Relaxed crystal structures

Cs3NiO2(O2)2 (P-1), relaxed in r2SCAN+U:
{"group": "P-1", "cell": {"a": 10.974, "b": 10.275, "c": 5.17, "alpha": 83.03, "beta": 109.37, "gamma": 123.48}, "sites": [["Ni", "1a", 0, 0, 0], ["Ni", "1b", 0, 0, 0.5], ["Cs", "2i", 0.2215, 0.8191, 0.3738], ["Cs", "2i", 0.4167, 0.234, 0.9371], ["Cs", "2i", 0.1683, 0.3921, 0.2832], ["O", "2i", 0.1434, 0.0533, 0.3491], ["O", "2i", 0.9001, 0.0358, 0.16], ["O", "2i", 0.4927, 0.9889, 0.1247], ["O", "2i", 0.5093, 0.5401, 0.6045], ["O", "2i", 0.8571, 0.3871, 0.1448], ["O", "2i", 0.7866, 0.4365, 0.2304]]}

Rb3NiO2(O2)2 (P-1), relaxed in r2SCAN+U:
{"group": "P-1", "cell": {"a": 10.461, "b": 9.691, "c": 5.067, "alpha": 82.3, "beta": 110.03, "gamma": 124.62}, "sites": [["Ni", "1a", 0, 0, 0], ["Ni", "1b", 0, 0, 0.5], ["Rb", "2i", 0.2186, 0.8157, 0.3746], ["Rb", "2i", 0.4216, 0.235, 0.9473], ["Rb", "2i", 0.1722, 0.3986, 0.2786], ["O", "2i", 0.1559, 0.0635, 0.3555], ["O", "2i", 0.8991, 0.046, 0.1552], ["O", "2i", 0.4957, 0.9891, 0.1298], ["O", "2i", 0.5057, 0.5315, 0.6159], ["O", "2i", 0.8598, 0.3869, 0.1493], ["O", "2i", 0.7947, 0.4475, 0.2418]]}

Cs3NiO2(O2)2 (P-1), relaxed in r2SCAN+U:
{"group": "P-1", "cell": {"a": 6.562, "b": 13.054, "c": 5.265, "alpha": 84.76, "beta": 85.25, "gamma": 90.09}, "sites": [["Ni", "1a", 0, 0, 0], ["Ni", "1b", 0, 0, 0.5], ["Cs", "2i", 1.0101, 0.2497, 0.1865], ["Cs", "2i", 0.5023, 0.1339, 0.7227], ["Cs", "2i", 0.2906, 0.5164, 0.261], ["O", "2i", 0.1854, 0.025, 0.2352], ["O", "2i", 0.8153, 0.0236, 0.2538], ["O", "2i", 0.1713, 0.418, 0.7939], ["O", "2i", 0.1094, 0.3476, 0.6487], ["O", "2i", 0.6058, 0.3455, 0.3478], ["O", "2i", 0.5378, 0.3033, 0.1505]]}

Cs3NiO2(O2)2 (P-1), relaxed in r2SCAN+U:
{"group": "P-1", "cell": {"a": 10.668, "b": 10.213, "c": 5.069, "alpha": 84.31, "beta": 107.39, "gamma": 120.6}, "sites": [["Ni", "1a", 0, 0, 0], ["Ni", "1b", 0, 0, 0.5], ["Cs", "2i", 0.2235, 0.8085, 0.3558], ["Cs", "2i", 0.3985, 0.234, 0.9212], ["Cs", "2i", 0.1584, 0.4014, 0.3276], ["O", "2i", 0.0334, 0.1411, 0.7318], ["O", "2i", 0.0696, 0.9228, 0.8204], ["O", "2i", 0.5022, 0.9977, 0.1328], ["O", "2i", 0.5147, 0.5512, 0.5931], ["O", "2i", 0.8737, 0.4208, 0.1949], ["O", "2i", 0.7297, 0.3858, 0.1345]]}
